Relaxed point defects in CdIn4As4S (R3m)

Each is one defect in a periodic cell, named by the atoms that it adds and removes. Nearby atoms may have rearranged, and its site needn't be the most stable one. Unless it was free, the lattice is the bulk crystal's, which may come from another functional.

One Cd vacancy (As28Cd6In28S7), relaxed in r2SCAN+rVV10:
69
Lattice="8.5509 7.4053 0 -10.6886 3.7026 0 -21.3772 4.9369 17.4208" pbc="T T T"
Cd -6.448 3.634 0.078
Cd -2.068 3.708 0.077
Cd 2.07 3.68 0.078
Cd 4.324 7.36 0.079
Cd -4.323 7.469 0.08
Cd 0.009 7.468 0.078
S -4.247 2.467 0.893
S -0.006 2.45 0.854
S -6.432 6.145 0.892
S -2.156 6.198 0.892
S 2.137 6.171 0.903
S -4.256 9.885 0.854
S -0.015 9.881 0.856
In -10.692 6.177 3.304
In -4.282 9.874 3.305
In 0.005 9.871 3.307
In -4.266 2.456 3.394
In -6.431 6.168 3.392
In -2.136 6.185 3.393
In -8.552 9.874 3.404
As -12.807 4.929 4.243
As -8.572 4.926 4.236
As -2.139 8.663 4.236
As -4.279 4.937 4.252
As -10.694 8.633 4.256
As -6.402 8.642 4.256
As 2.132 8.647 4.262
In -12.823 4.939 6.882
In -8.554 4.936 6.873
In -14.967 8.637 6.894
In -10.691 8.64 6.89
In -6.412 8.639 6.891
In -2.137 8.644 6.873
In -8.546 12.343 6.9
As -10.688 3.703 7.789
As -17.111 7.407 7.795
As -12.827 7.409 7.796
As -8.552 7.403 7.782
As -4.27 7.408 7.788
As -10.692 11.112 7.789
As -6.403 11.106 7.797
In -21.378 7.399 10.437
In -17.112 7.405 10.444
In -12.823 7.414 10.444
In -8.549 7.404 10.425
In -14.953 11.11 10.435
In -10.694 11.113 10.435
In -6.403 11.103 10.446
As -14.967 6.173 11.323
As -10.688 6.171 11.327
As -17.101 9.878 11.326
As -8.553 9.874 11.324
As -19.251 6.167 11.359
As -12.826 9.884 11.361
As -14.955 13.57 11.36
In -19.326 6.119 14.035
In -14.958 6.172 13.971
In -21.371 9.861 13.981
In -17.085 9.875 13.98
In -12.813 9.972 14.034
In -14.87 13.523 14.036
In -19.239 13.583 13.98
As -23.524 8.626 14.867
As -19.233 8.627 14.869
As -14.95 8.64 14.871
As -27.8 8.651 14.868
As -21.387 12.338 14.869
As -17.098 12.35 14.869
As -12.831 12.337 15.174

Zn in place of one In atom (As28Cd7In27S7Zn, charge +1), loosely relaxed in r2SCAN+rVV10:
70
Lattice="-8.5509 -7.4053 0 2.1377 -11.1079 0 0 -2.4684 17.4208" pbc="T T T"
Cd -6.396 -18.499 0.032
Cd -4.267 -14.81 0.019
Cd -4.284 -7.42 0.022
Cd -2.127 -3.693 0.039
Cd -6.421 -11.08 0.071
Cd -2.114 -11.111 0.079
Cd -0.027 -7.363 0.061
S -6.423 -16.019 0.895
S -4.274 -12.339 0.902
S 0.041 -12.336 0.931
S -2.138 -8.63 0.932
S -4.282 -4.939 0.884
S -6.418 -8.629 0.959
S -0.001 -4.884 0.976
In -6.439 -15.947 3.403
In -4.269 -12.26 3.409
In 0.05 -12.273 3.432
In -2.141 -8.554 3.436
In -4.31 -4.855 3.387
In -6.432 -8.579 3.467
In -0.013 -4.786 3.506
As -2.107 -13.498 4.218
As -2.162 -6.073 4.24
As -4.3 -17.205 4.253
As -6.414 -13.484 4.253
As -4.267 -9.807 4.284
As 0.006 -9.809 4.274
As 0.01 -2.332 4.494
In -2.089 -13.378 6.844
In -4.281 -17.101 6.885
In -6.451 -13.442 6.888
In -4.267 -9.747 6.929
In -0.042 -9.689 6.906
In -2.221 -5.978 6.864
In 0.005 -2.269 7.225
As -4.221 -14.618 7.656
As -0.085 -7.219 7.692
As -2.126 -10.98 7.825
As -4.305 -7.28 7.791
As -6.38 -11.001 7.859
As -2.173 -3.559 7.87
As -6.427 -18.04 8.127
In -4.24 -15.003 10.243
As -6.399 -16.619 10.318
In -0.036 -7.617 10.288
In -4.298 -7.53 10.436
In -6.371 -11.255 10.496
In -2.131 -11.304 10.469
In -2.121 -3.878 10.514
Zn -6.418 -18.959 10.814
As -2.155 -16.192 11.325
As -4.28 -12.601 11.319
As -6.42 -8.793 11.309
As -2.152 -8.814 11.293
As 0.06 -5.178 11.307
As 0.038 -12.519 11.354
In -6.402 -8.78 13.931
In -2.167 -8.662 13.935
In -2.143 -16.067 13.966
In 0.02 -12.461 13.977
In -4.224 -12.427 13.962
In -0.036 -5.025 13.951
In -6.422 -16.12 14.453
As -4.224 -17.41 14.818
As -4.247 -9.967 14.841
As -6.403 -13.588 14.87
As -2.117 -13.647 14.905
As -0.067 -9.977 14.853
As -2.157 -6.233 14.859
As 0.027 -2.571 14.857

Zn in place of one In atom (As28Cd7In27S7Zn, charge -1), loosely relaxed in r2SCAN+rVV10:
70
Lattice="-8.5509 -7.4053 0 2.1377 -11.1079 0 0 -2.4684 17.4208" pbc="T T T"
Cd -6.411 -11.124 0.049
Cd -2.137 -11.129 0.044
Cd -4.273 -7.424 0.048
Cd -6.41 -18.477 0.07
Cd -4.312 -14.852 0.067
Cd 0.039 -7.447 0.066
Cd -2.133 -3.72 0.056
S -4.274 -12.362 0.929
S 0.008 -12.356 0.928
S -6.413 -8.652 0.93
S -2.133 -8.661 0.929
S -4.274 -4.954 0.928
S 0.005 -4.958 0.929
S -6.412 -16.056 1.017
Zn -6.422 -16.031 3.336
In -4.343 -12.377 3.454
In 0.004 -12.291 3.452
In -2.088 -8.691 3.454
In -6.419 -8.572 3.455
In -4.327 -4.963 3.452
In 0.036 -4.975 3.454
As -4.415 -17.197 4.212
As -6.418 -13.749 4.22
As 0.154 -9.808 4.211
As -2.131 -13.577 4.261
As -4.281 -9.888 4.262
As -2.148 -6.197 4.261
As 0.008 -2.491 4.264
In -4.294 -17.27 6.844
In 0.008 -9.867 6.844
In -6.419 -13.592 6.853
In -2.149 -13.576 6.906
In -4.284 -9.877 6.909
In -2.139 -6.182 6.906
In -0.003 -2.465 6.908
As -6.411 -18.514 7.789
As -4.279 -14.822 7.791
As -6.413 -11.137 7.783
As -2.12 -11.106 7.777
As -4.292 -7.407 7.778
As 0.008 -7.42 7.794
As -2.136 -3.714 7.792
In -6.416 -18.511 10.432
In -4.279 -14.81 10.435
In -6.417 -11.115 10.432
In -2.135 -11.102 10.426
In -4.285 -7.403 10.427
In -0.002 -7.405 10.439
In -2.141 -3.702 10.439
As -6.408 -16.053 11.332
As -2.135 -16.054 11.329
As -4.265 -12.348 11.32
As 0.005 -12.349 11.326
As -6.411 -8.653 11.321
As -2.137 -8.645 11.324
As 0.002 -4.945 11.333
In -6.415 -16.052 13.986
In -2.142 -16.053 13.984
In -4.276 -12.345 13.976
In 0.001 -12.342 13.981
In -6.419 -8.643 13.977
In -2.139 -8.643 13.981
In -0.003 -4.935 13.99
As -4.271 -17.295 14.875
As -6.406 -13.588 14.861
As -2.131 -13.591 14.858
As -4.272 -9.886 14.861
As 0.004 -9.886 14.874
As -2.132 -6.185 14.868
As 0.006 -2.477 14.877

One S vacancy (As28Cd7In28S6), relaxed in r2SCAN+rVV10:
69
Lattice="8.5509 7.4053 0 -10.6886 3.7026 0 -21.3772 4.9369 17.4208" pbc="T T T"
Cd -6.496 3.696 0.038
Cd 4.316 7.445 0.035
Cd 0.013 7.462 0.04
Cd -4.24 7.514 0.052
Cd -10.689 4.104 0.324
S -2.139 6.233 0.942
S 2.16 6.221 0.937
S -4.257 9.944 0.947
S -0.044 9.907 0.948
S -4.34 2.482 0.966
S -6.344 6.171 0.951
In -10.69 5.919 2.7
In -4.238 2.383 3.502
In -8.519 2.466 3.467
In -6.44 6.1 3.485
In -2.091 6.105 3.476
In -8.608 9.781 3.466
In -4.299 9.865 3.466
As -10.7 8.342 4.082
As -12.704 4.947 4.24
As -8.658 4.954 4.225
As -4.27 4.885 4.289
As -6.421 8.59 4.288
As -2.129 8.6 4.266
As 2.138 8.563 4.292
In -10.693 8.527 6.771
In -12.798 4.923 6.892
In -8.575 4.916 6.874
In -14.971 8.6 6.937
In -6.41 8.612 6.934
In -2.129 8.602 6.91
In -8.558 12.293 6.941
As -10.695 11.003 7.742
As -10.684 3.666 7.807
As -17.13 7.374 7.785
As -12.817 7.385 7.812
As -8.56 7.376 7.783
As -4.268 7.375 7.811
As -6.387 11.09 7.795
In -14.943 3.697 10.445
In -17.126 7.394 10.436
In -8.564 7.407 10.432
In -10.7 11.073 10.405
In -21.377 7.396 10.453
In -12.815 7.435 10.469
In -14.952 11.103 10.455
As -19.25 6.137 11.331
As -14.965 6.18 11.304
As -10.689 6.167 11.342
As -17.108 9.871 11.304
As -8.546 9.878 11.311
As -12.823 9.898 11.403
As -14.953 13.568 11.361
In -14.969 6.209 13.944
In -17.102 9.892 13.944
In -19.265 6.132 13.988
In -21.383 9.944 13.989
In -14.939 13.548 14.012
In -19.226 13.61 13.958
In -12.836 9.962 14.079
As -19.256 8.638 14.808
As -23.511 8.65 14.818
As -27.776 8.666 14.862
As -14.974 8.666 14.873
As -21.367 12.399 14.872
As -17.109 12.351 14.86
As -12.824 12.42 15.082
Cd -23.934 8.886 17.326
Cd -18.832 8.863 17.32
